Relaxed structures from a DFT study of interstitial C at the (101) twin boundary in C54 TiSi2

They can include metastable forms and reference structures, such as a clean host or a free molecule. Learned potentials proposed many of the starting structures, and made any amorphous part.

A slab (1 C, 112 Si and 56 Ti atoms), relaxed in r2SCAN with the first 20 atoms held:
169
Lattice="8.228 4.885 0 -8.228 4.885 0 0 0 39.89" pbc="T T F"
Ti 1.039 1.684 16.907
Ti -5.15 4.126 16.907
Ti 3.078 4.126 16.907
Ti 1.039 6.569 16.907
Si 2.454 2.659 18.899
Ti -3.07 2.854 18.903
Si -0.406 2.855 18.904
Si -6.565 5.101 18.899
Si 1.663 5.101 18.899
Si -3.705 5.297 18.904
Ti -1.041 5.296 18.903
Si 4.523 5.297 18.904
Ti 7.187 5.296 18.903
Si 2.454 7.544 18.899
Ti -3.07 7.739 18.903
Si -0.406 7.74 18.904
Ti 1.041 1.681 20.889
Ti -5.151 4.123 20.889
Ti 3.077 4.123 20.889
Ti 1.041 6.566 20.889
C 5.325 3.239 5.742
Si 1.349 2.692 5.948
Si -5.589 5.616 6.325
Si -3.579 3.241 6.428
Si 3.646 3.173 6.401
Ti 5.188 5.329 6.399
Ti -3.058 5.888 6.401
Si 1.452 8.432 6.448
Si -0.428 0.743 6.526
Ti -1.055 3.158 6.456
Ti -1.079 8.052 6.463
Si -0.458 5.606 6.57
Si 2.856 6.457 6.614
Si -1.718 1.92 8.542
Ti 1.051 1.871 8.472
Ti -5.146 4.293 8.485
Si 0.346 4.312 8.474
Si -2.358 4.384 8.484
Ti 3.058 4.415 8.524
Si -4.423 6.8 8.526
Ti 1.041 6.785 8.495
Si 5.877 4.371 8.586
Si -1.796 6.803 8.569
Si 0.319 9.228 8.592
Si 3.91 6.779 8.724
Ti -1.032 0.627 10.62
Ti -3.062 3.076 10.608
Si -0.284 3.071 10.61
Si 2.369 3.085 10.606
Ti 5.137 3.067 10.632
Si -6.467 5.529 10.613
Si -3.819 5.509 10.613
Ti -1.038 5.502 10.601
Si 1.74 5.537 10.62
Si -0.312 7.942 10.638
Si 2.355 7.973 10.628
Si 4.426 5.491 10.705
Si -2.353 1.809 12.705
Si 0.314 1.795 12.686
Si -4.42 4.233 12.695
Si -1.738 4.246 12.695
Ti 1.03 4.234 12.707
Si 3.789 4.229 12.728
Si 6.477 4.246 12.702
Ti -5.141 6.676 12.7
Si -2.367 6.68 12.696
Si 0.308 6.676 12.699
Ti 3.079 6.676 12.712
Ti 1.029 9.121 12.705
Si -0.301 0.523 14.764
Si 1.759 2.942 14.79
Si -3.809 2.966 14.766
Ti -1.027 2.965 14.769
Si 4.425 2.961 14.772
Si -5.87 5.385 14.788
Ti -3.08 5.404 14.769
Si -0.305 5.409 14.765
Si 2.352 5.387 14.796
Ti 5.146 5.406 14.772
Ti -1.029 7.848 14.771
Si 1.759 7.83 14.792
Si -1.757 1.692 16.834
Si -2.354 4.133 16.835
Si 5.875 4.133 16.836
Si -1.756 6.575 16.835
Si 0.291 4.122 16.862
Si -4.405 6.564 16.863
Si 3.825 6.566 16.863
Si 0.292 9.009 16.861
Si 0.292 4.122 20.944
Si -4.402 6.564 20.943
Si 3.826 6.563 20.943
Si 0.292 9.007 20.943
Si -1.756 1.69 20.973
Si -2.354 4.132 20.972
Si 5.874 4.133 20.973
Si -1.757 6.575 20.973
Si -0.304 0.525 23.038
Si 1.761 2.939 23.004
Si -3.805 2.966 23.037
Ti -1.03 2.965 23.039
Si 4.424 2.967 23.038
Si -5.872 5.381 23.003
Ti -3.081 5.406 23.038
Si -0.304 5.409 23.037
Si 2.358 5.381 23.003
Ti 5.148 5.408 23.039
Ti -1.028 7.85 23.038
Si 1.761 7.823 23.004
Si -2.362 1.806 25.119
Si 0.308 1.789 25.109
Si -4.424 4.226 25.103
Si -1.747 4.247 25.119
Ti 1.031 4.228 25.085
Si 3.805 4.229 25.108
Si 6.479 4.246 25.114
Ti -5.141 6.669 25.084
Si -2.358 6.691 25.113
Si 0.312 6.672 25.108
Ti 3.085 6.668 25.084
Ti 1.03 9.113 25.085
Ti -1.024 0.631 27.2
Ti -3.083 3.077 27.211
Si -0.306 3.076 27.191
Si 2.362 3.059 27.167
Ti 5.15 3.071 27.203
Si -6.475 5.497 27.168
Si -3.789 5.509 27.162
Ti -1.03 5.518 27.21
Si 1.743 5.502 27.173
Si 4.427 5.512 27.18
Si 2.368 7.936 27.169
Si -0.311 7.953 27.182
Ti 1.036 1.895 29.243
Ti -5.143 4.326 29.239
Si -4.412 6.754 29.203
Si 0.313 9.213 29.235
Si -1.754 1.923 29.28
Si 0.283 4.343 29.271
Ti 3.079 4.333 29.25
Si -2.373 4.386 29.321
Si 5.877 4.371 29.283
Si -1.735 6.821 29.309
Ti 1.036 6.774 29.257
Si 3.821 6.77 29.257
Si 4.315 3.166 31.192
Si -0.228 0.733 31.29
Si -3.808 3.193 31.334
Si 1.754 3.174 31.321
Si -5.849 5.605 31.313
Si 2.347 5.606 31.341
Si 1.797 8.048 31.313
Ti -1.03 3.143 31.387
Si -0.341 5.615 31.402
Ti 5.157 5.594 31.425
Ti -1.009 8.097 31.424
Ti -3.062 5.662 31.499
Si 0.475 6.917 33.319
Si -2.784 7.861 33.298
Si 0.484 2.031 33.37
Ti 3.049 2.031 33.358
Si -2.615 2.249 33.446
Ti -7.088 4.464 33.377
Si -4.45 4.48 33.393
Ti 1.06 4.45 33.399
Si 6.855 5.009 33.438
Ti 3.053 6.928 33.385
Si -1.534 4.429 33.528
Si 3.589 4.529 33.507

A slab (112 Si and 56 Ti atoms), relaxed in r2SCAN with the first 20 atoms held:
168
Lattice="8.228 4.885 0 -8.228 4.885 0 0 0 39.89" pbc="T T F"
Ti 1.039 1.684 16.907
Ti -5.15 4.126 16.907
Ti 3.078 4.126 16.907
Ti 1.039 6.569 16.907
Si 2.454 2.659 18.899
Ti -3.07 2.854 18.903
Si -0.406 2.855 18.904
Si -6.565 5.101 18.899
Si 1.663 5.101 18.899
Si -3.705 5.297 18.904
Ti -1.041 5.296 18.903
Si 4.523 5.297 18.904
Ti 7.187 5.296 18.903
Si 2.454 7.544 18.899
Ti -3.07 7.739 18.903
Si -0.406 7.74 18.904
Ti 1.041 1.681 20.889
Ti -5.151 4.123 20.889
Ti 3.077 4.123 20.889
Ti 1.041 6.566 20.889
Si 1.534 3.125 6.346
Si -3.586 3.26 6.38
Si -5.609 5.844 6.441
Si 1.378 8.607 6.443
Si -0.473 0.763 6.52
Ti -1.056 3.182 6.484
Si 4.448 3.21 6.491
Ti 5.183 5.646 6.527
Ti -3.049 5.658 6.498
Ti -1.137 8.082 6.505
Si -0.471 5.65 6.571
Si 2.789 6.591 6.587
Ti 3.065 4.387 8.392
Ti 1.036 1.868 8.507
Ti -5.154 4.317 8.468
Si -2.343 4.336 8.542
Si 0.347 4.34 8.481
Si -4.417 6.804 8.548
Ti 1.014 6.821 8.471
Si -1.749 1.906 8.562
Si 5.852 4.336 8.569
Si -1.793 6.78 8.569
Si 0.237 9.23 8.592
Si 3.917 6.775 8.693
Ti -1.031 0.627 10.637
Ti -3.077 3.065 10.629
Si -0.279 3.075 10.614
Si 2.376 3.109 10.574
Ti 5.145 3.059 10.64
Si -6.469 5.53 10.617
Si -3.817 5.503 10.628
Ti -1.031 5.506 10.622
Si 1.74 5.544 10.587
Si -0.309 7.945 10.65
Si 2.354 7.978 10.613
Si 4.415 5.485 10.684
Si -2.358 1.798 12.707
Si 0.309 1.799 12.692
Si -4.423 4.236 12.702
Si -1.74 4.241 12.7
Ti 1.035 4.239 12.694
Si 3.793 4.232 12.72
Si 6.478 4.236 12.706
Ti -5.142 6.683 12.692
Si -2.364 6.676 12.704
Si 0.315 6.677 12.7
Ti 3.081 6.677 12.7
Ti 1.028 9.122 12.704
Si -0.3 0.524 14.766
Si 1.759 2.946 14.787
Si -3.807 2.963 14.767
Ti -1.028 2.962 14.773
Si 4.422 2.96 14.772
Si -5.87 5.39 14.787
Ti -3.081 5.402 14.774
Si -0.303 5.406 14.766
Si 2.353 5.39 14.793
Ti 5.146 5.404 14.774
Ti -1.028 7.847 14.773
Si 1.76 7.831 14.791
Si -1.757 1.69 16.836
Si -2.354 4.132 16.837
Si 5.875 4.133 16.837
Si -1.757 6.575 16.836
Si 0.292 4.123 16.863
Si -4.404 6.565 16.864
Si 3.824 6.566 16.862
Si 0.292 9.009 16.862
Si 0.292 4.122 20.944
Si -4.401 6.564 20.943
Si 3.826 6.563 20.943
Si 0.291 9.007 20.943
Si -1.756 1.69 20.973
Si -2.354 4.132 20.972
Si 5.874 4.133 20.973
Si -1.757 6.575 20.973
Si -0.304 0.526 23.038
Si 1.761 2.94 23.004
Si -3.805 2.967 23.037
Ti -1.03 2.966 23.04
Si 4.423 2.968 23.038
Si -5.872 5.382 23.003
Ti -3.081 5.407 23.038
Si -0.305 5.41 23.037
Si 2.357 5.382 23.003
Ti 5.148 5.409 23.039
Si 1.761 7.824 23.004
Ti -1.029 7.851 23.038
Si -2.363 1.807 25.119
Si 0.308 1.79 25.109
Si -4.424 4.227 25.103
Si -1.747 4.249 25.119
Ti 1.031 4.23 25.085
Si 3.805 4.23 25.108
Si 6.479 4.248 25.114
Ti -5.142 6.671 25.084
Si -2.358 6.692 25.112
Si 0.312 6.673 25.108
Ti 3.085 6.669 25.084
Ti 1.03 9.114 25.085
Ti -1.024 0.633 27.2
Ti -3.084 3.078 27.211
Si -0.306 3.077 27.191
Si 2.362 3.061 27.167
Ti 5.15 3.072 27.203
Si -6.475 5.498 27.168
Si -3.79 5.51 27.162
Ti -1.031 5.52 27.21
Si 1.743 5.503 27.173
Si 4.426 5.514 27.18
Si 2.368 7.938 27.169
Si -0.311 7.955 27.182
Ti 1.036 1.897 29.243
Ti -5.143 4.328 29.24
Si -4.412 6.755 29.203
Si 0.313 9.215 29.235
Si -1.754 1.924 29.28
Si 0.282 4.345 29.272
Ti 3.079 4.335 29.25
Si -2.374 4.388 29.321
Si 5.876 4.372 29.283
Si -1.735 6.823 29.309
Ti 1.036 6.776 29.257
Si 3.821 6.772 29.258
Si 4.315 3.167 31.191
Si -0.23 0.735 31.291
Si -3.809 3.195 31.335
Si 1.753 3.177 31.321
Si -5.849 5.607 31.314
Si 2.346 5.608 31.341
Si 1.797 8.05 31.314
Ti -1.031 3.144 31.386
Si -0.342 5.616 31.404
Ti 5.157 5.596 31.425
Ti -1.009 8.098 31.423
Ti -3.062 5.664 31.5
Si 0.475 6.92 33.319
Si -2.785 7.867 33.298
Si 0.482 2.035 33.369
Ti 3.049 2.034 33.359
Si -2.617 2.248 33.446
Ti -7.089 4.468 33.378
Si -4.451 4.483 33.394
Ti 1.06 4.454 33.401
Si 6.855 5.01 33.439
Ti 3.052 6.93 33.387
Si -1.53 4.421 33.534
Si 3.589 4.532 33.506
